Relaxed structures: P3121 GaAsO4(0001) on R-3c Al2O3(0001)

4 cells of GaAsO4(0001) on 4 of Al2O3(0001), with [1-210] along [1-210]; the film is strained by −3.6% and −3.6% in the plane and +3.4% along its normal. The learned potential PET-MAD placed the film on the substrate, for up to three pairs of terminations. DFT then relaxed up to 6 Å on each side of the interface, with the rest of the substrate held and the rest of the film rigid, and the same atoms of each slab alone.

The interface (64 Al, 20 As, 20 Ga and 176 O atoms), relaxed in r2SCAN+rVV10:
280
Lattice="9.4981 0 0 -4.7491 8.2256 0 0 0 50.4" pbc="T T F"
Al 0.001 2.742 7.549
Al 4.75 2.742 7.549
Al -2.374 6.855 7.549
Al 2.375 6.855 7.549
O 3.249 0.062 7.742
O 7.998 0.062 7.742
O 0.804 1.268 7.742
O 5.553 1.268 7.742
O 3.071 2.781 7.741
O 7.82 2.781 7.741
O 0.875 4.175 7.742
O 5.624 4.175 7.742
O -1.571 5.381 7.742
O 3.178 5.381 7.742
O 0.697 6.894 7.741
O 5.446 6.894 7.741
Al 2.375 1.37 8.624
Al 7.124 1.37 8.624
Al 0 5.483 8.624
Al 4.749 5.483 8.624
Al 0 0 8.888
Al 4.749 0 8.888
Al -2.374 4.112 8.888
Al 2.375 4.112 8.888
O 1.637 0.089 9.889
O 6.386 0.089 9.889
O 3.853 1.371 9.89
O 8.602 1.371 9.89
O 1.634 2.649 9.888
O 6.383 2.649 9.888
O -0.737 4.202 9.889
O 4.012 4.202 9.889
O 1.478 5.484 9.89
O 6.227 5.484 9.89
O -0.74 6.762 9.888
O 4.009 6.762 9.888
Al 0 2.741 10.763
Al 4.749 2.741 10.763
Al -2.375 6.854 10.763
Al 2.375 6.854 10.763
Al 2.374 1.371 11.22
Al 7.123 1.371 11.22
Al 0 5.484 11.22
Al 4.749 5.484 11.22
O 0.727 1.482 12.066
O 5.476 1.482 12.066
O -1.454 2.742 12.066
O 3.295 2.742 12.066
O 0.727 4.001 12.066
O 5.476 4.001 12.066
O -1.647 5.595 12.066
O 3.102 5.595 12.066
O -3.829 6.855 12.066
O 0.92 6.855 12.066
O -1.647 8.114 12.066
O 3.102 8.114 12.066
Al 0 0 12.904
Al 4.749 0 12.904
Al -2.375 4.113 12.904
Al 2.375 4.113 12.904
Al 0 2.742 13.386
Al 4.749 2.742 13.386
Al -2.375 6.855 13.386
Al 2.374 6.855 13.386
O 1.454 0 14.225
O 6.203 0 14.225
O -0.727 1.26 14.225
O 4.022 1.26 14.225
O 1.647 2.853 14.225
O 6.396 2.853 14.225
O -0.92 4.113 14.225
O 3.829 4.113 14.225
O -3.102 5.372 14.225
O 1.647 5.372 14.225
O -0.727 6.966 14.225
O 4.022 6.966 14.225
Al 2.374 1.371 15.063
Al 7.124 1.371 15.063
Al 0 5.484 15.063
Al 4.749 5.484 15.063
Al 0 0 15.545
Al 4.749 0 15.545
Al -2.375 4.113 15.545
Al 2.375 4.113 15.545
O 3.102 0.111 16.383
O 7.851 0.111 16.383
O 0.92 1.371 16.383
O 5.669 1.371 16.383
O 3.102 2.631 16.383
O 7.851 2.631 16.383
O 0.727 4.224 16.383
O 5.476 4.224 16.383
O -1.454 5.484 16.383
O 3.295 5.484 16.383
O 0.727 6.743 16.383
O 5.476 6.743 16.383
Al 0 2.742 17.221
Al 4.749 2.742 17.221
Al -2.375 6.855 17.221
Al 2.374 6.855 17.221
Al 2.374 1.371 17.704
Al 7.124 1.371 17.704
Al 0 5.484 17.704
Al 4.749 5.484 17.704
O -0.727 1.482 18.542
O 4.022 1.482 18.542
O 1.454 2.742 18.542
O 6.203 2.742 18.542
O -0.727 4.001 18.542
O 4.022 4.001 18.542
O -3.102 5.595 18.542
O 1.647 5.595 18.542
O -0.92 6.855 18.542
O 3.829 6.855 18.542
O -3.102 8.114 18.542
O 1.647 8.114 18.542
Al 9.488 0.003 19.377
Al -2.363 4.106 19.373
Al 2.365 4.115 19.377
Al 0.012 8.219 19.373
Al 4.764 2.731 19.856
Al -0.02 2.752 19.888
Al -2.36 6.843 19.856
Al 2.354 6.865 19.888
O 3.272 0.015 20.684
O 0.763 1.262 20.712
O 5.458 1.271 20.721
O 7.82 2.829 20.669
O 3.106 2.866 20.716
O 0.925 4.1 20.739
O 5.647 4.128 20.684
O -1.665 5.384 20.721
O 3.138 5.375 20.712
O 0.696 6.942 20.669
O -4.017 6.979 20.716
O 3.299 8.213 20.739
Al 2.405 1.384 21.477
Al 4.779 5.497 21.477
Al 7.127 1.37 21.75
Al 0.003 5.482 21.75
Al -0.011 0.025 22.017
Al 2.363 4.138 22.017
Al 7.115 4.093 21.953
Al -0.008 8.206 21.953
O 6.287 0.078 22.807
O 8.661 1.394 22.817
O 6.416 2.715 22.833
O -0.837 4.19 22.807
O 1.538 5.507 22.817
O -0.707 6.827 22.833
O 3.759 1.371 22.88
O 6.133 5.484 22.879
O 1.608 2.663 22.969
O 3.97 4.06 22.956
O 3.983 6.776 22.969
O -3.153 8.173 22.956
Al 4.91 2.574 23.619
Al -0.113 2.826 23.604
Al -2.213 6.687 23.619
Al 2.262 6.939 23.603
Ga 2.181 1.302 24.154
Ga 4.556 5.415 24.154
O 0.445 1.4 25.03
O 2.819 5.513 25.03
O 5.181 1.487 25.064
O 0.392 3.977 25.064
O -1.942 5.601 25.064
O 2.767 8.089 25.064
O 5.291 4.04 25.174
O -1.833 8.152 25.174
As 8.965 0.207 25.751
As 1.841 4.32 25.75
As 4.435 0.27 25.89
O 2.696 2.815 25.943
As 6.81 4.384 25.89
O 5.071 6.927 25.943
O 7.544 2.886 26.084
O 0.42 6.998 26.083
O 8.877 0.756 27.35
O 1.754 4.869 27.349
O 4.186 0.858 27.452
O 6.561 4.971 27.452
Ga 3.196 2.361 27.735
Ga 5.571 6.474 27.735
Ga 8.009 2.302 27.79
Ga 0.886 6.415 27.79
O -0.492 3.688 28.405
O 4.215 3.724 28.359
O -2.909 7.837 28.359
O 1.882 7.8 28.405
O 2.049 2.123 29.156
O 6.813 2.116 29.168
O -0.311 6.229 29.167
O 4.424 6.236 29.156
As 1.521 0.61 29.678
As 6.27 0.61 29.678
As -0.854 4.723 29.678
As 3.895 4.723 29.678
O -0.102 0.773 30.081
O 4.647 0.773 30.081
O -2.477 4.886 30.081
O 2.272 4.886 30.081
O -0.166 4.086 31.085
O 4.583 4.086 31.085
O -2.54 8.199 31.085
O 2.209 8.199 31.085
Ga 3.925 0.199 31.663
Ga 8.674 0.199 31.663
Ga 1.551 4.312 31.663
Ga 6.3 4.312 31.663
O 2.176 2.688 32.219
O 6.925 2.688 32.219
O -0.199 6.801 32.219
O 4.55 6.801 32.219
O -0.597 1.224 33.172
O 4.152 1.224 33.172
O -2.971 5.337 33.172
O 1.778 5.337 33.172
As 3.099 2.458 33.615
As 7.848 2.458 33.615
As 0.724 6.571 33.615
As 5.473 6.571 33.615
O -0.699 3.786 34.012
O 4.05 3.786 34.012
O -3.074 7.898 34.012
O 1.675 7.898 34.012
O 2.208 2.181 35.025
O 6.957 2.181 35.025
O -0.167 6.294 35.025
O 4.583 6.294 35.025
Ga 1.545 0.58 35.599
Ga 6.294 0.58 35.599
Ga -0.83 4.693 35.599
Ga 3.919 4.693 35.599
O -0.173 0.85 36.156
O 4.576 0.85 36.156
O -2.548 4.963 36.156
O 2.201 4.963 36.156
O -0.058 3.989 37.111
O 4.691 3.989 37.111
O -2.433 8.102 37.111
O 2.316 8.102 37.111
As 3.913 0.17 37.552
As 8.662 0.17 37.552
As 1.538 4.283 37.552
As 6.287 4.283 37.552
O 2.163 2.78 37.956
O 6.915 2.786 37.982
O -0.193 6.914 38.041
O 4.543 6.907 38.023
O -0.602 1.13 38.92
O 4.138 1.117 38.922
O -2.906 5.209 38.931
O 1.829 5.204 38.929
Ga 0.852 6.596 39.517
Ga 5.573 6.585 39.503
Ga 3.047 2.477 39.551
Ga 7.789 2.469 39.586
O 4.017 3.896 40.142
O -0.753 3.899 40.154
O -2.777 7.852 40.245
O 1.981 7.896 40.233
O 1.775 2.249 40.879
O 6.484 2.267 40.904
O -0.018 6.229 41.086
O 4.75 6.239 41.116
As 1.231 0.784 41.44
As 5.959 0.788 41.456
O 4.298 0.669 41.6
O 9.087 0.657 41.599
As -0.718 4.647 41.693
As 4.015 4.637 41.683
Ga 3.232 7.287 41.745
Ga -1.502 7.274 41.764
O 2.609 5.537 42.017
O -2.137 5.554 42.058
O 2.038 0.132 42.753
O 6.768 0.084 42.755
O 4.702 3.845 42.884
O 0.087 3.861 42.852

The strained slab of P3121 GaAsO4(0001) alone (20 As, 20 Ga and 80 O atoms), relaxed in r2SCAN+rVV10:
120
Lattice="9.4981 0 0 -4.7491 8.2256 0 0 0 32" pbc="T T F"
O -0.216 0.562 6.761
O 2.159 4.674 6.761
O 3.224 0.637 6.897
O 5.6 4.75 6.897
Ga 1.416 0.958 7.418
Ga 3.791 5.071 7.418
O -0.436 3.87 7.576
O 1.939 7.983 7.577
As 8.218 0.004 8.008
As 1.094 4.117 8.008
As 5.879 3.904 8.369
As -1.244 8.017 8.369
O 1.732 2.503 8.487
O 4.175 3.53 8.479
O 4.106 6.615 8.487
O -2.948 7.643 8.479
O 6.792 2.531 8.564
O -0.332 6.643 8.564
O 8.807 0.856 9.382
O 1.683 4.969 9.381
O 4.007 0.873 9.552
O 6.381 4.986 9.552
Ga 3.105 2.444 9.932
Ga 5.479 6.557 9.932
Ga 7.884 2.307 10.075
Ga 0.76 6.419 10.074
O -0.594 3.69 10.677
O 1.78 7.802 10.677
O 4.216 3.47 10.934
O -2.907 7.582 10.934
O 1.972 2.03 11.393
O 4.346 6.143 11.393
O 6.876 2.045 11.585
O -0.248 6.158 11.585
As 1.512 0.555 12.045
As 6.261 0.555 12.045
As -0.862 4.668 12.045
As 3.887 4.668 12.045
O -0.111 0.718 12.448
O 4.639 0.718 12.448
O -2.485 4.831 12.448
O 2.264 4.831 12.448
O -0.174 4.032 13.452
O 4.575 4.032 13.452
O -2.549 8.145 13.452
O 2.2 8.145 13.452
Ga 3.917 0.145 14.03
Ga 8.666 0.145 14.03
Ga 1.542 4.257 14.03
Ga 6.291 4.257 14.03
O 2.167 2.634 14.586
O 6.916 2.634 14.586
O -0.207 6.746 14.586
O 4.542 6.746 14.586
O -0.605 1.169 15.539
O 4.144 1.169 15.539
O -2.98 5.282 15.539
O 1.769 5.282 15.539
As 3.09 2.404 15.982
As 7.839 2.404 15.982
As 0.716 6.516 15.982
As 5.465 6.516 15.982
O -0.708 3.731 16.379
O 4.041 3.731 16.379
O -3.082 7.844 16.379
O 1.667 7.844 16.379
O 2.2 2.126 17.392
O 6.949 2.126 17.392
O -0.175 6.239 17.392
O 4.574 6.239 17.392
Ga 1.537 0.525 17.966
Ga 6.286 0.525 17.966
Ga -0.838 4.638 17.966
Ga 3.911 4.638 17.966
O -0.182 0.795 18.523
O 4.567 0.795 18.523
O -2.556 4.908 18.523
O 2.193 4.908 18.523
O -0.067 3.934 19.478
O 4.683 3.934 19.478
O -2.441 8.047 19.478
O 2.308 8.047 19.478
As 3.905 0.115 19.919
As 8.654 0.115 19.919
As 1.53 4.228 19.919
As 6.279 4.228 19.919
O 2.154 2.726 20.322
O 6.906 2.732 20.349
O -0.202 6.859 20.408
O 4.534 6.853 20.39
O -0.611 1.075 21.287
O 4.13 1.063 21.289
O 1.82 5.15 21.296
O -2.914 5.154 21.298
Ga 3.039 2.422 21.918
Ga 0.844 6.542 21.884
Ga 5.564 6.53 21.87
Ga 7.781 2.414 21.953
O -0.762 3.845 22.521
O 4.009 3.841 22.509
O -2.785 7.798 22.612
O 1.972 7.842 22.6
O 1.767 2.194 23.246
O 6.476 2.212 23.271
O -0.026 6.174 23.453
O 4.742 6.185 23.483
As 1.223 0.729 23.807
As 5.95 0.733 23.822
O 4.289 0.614 23.966
O 9.078 0.603 23.966
As 4.006 4.582 24.05
As -0.727 4.592 24.06
Ga -1.51 7.22 24.131
Ga 3.224 7.233 24.112
O -2.145 5.499 24.425
O 2.6 5.483 24.384
O 6.76 0.029 25.122
O 2.03 0.077 25.12
O 0.078 3.807 25.219
O 4.693 3.79 25.251
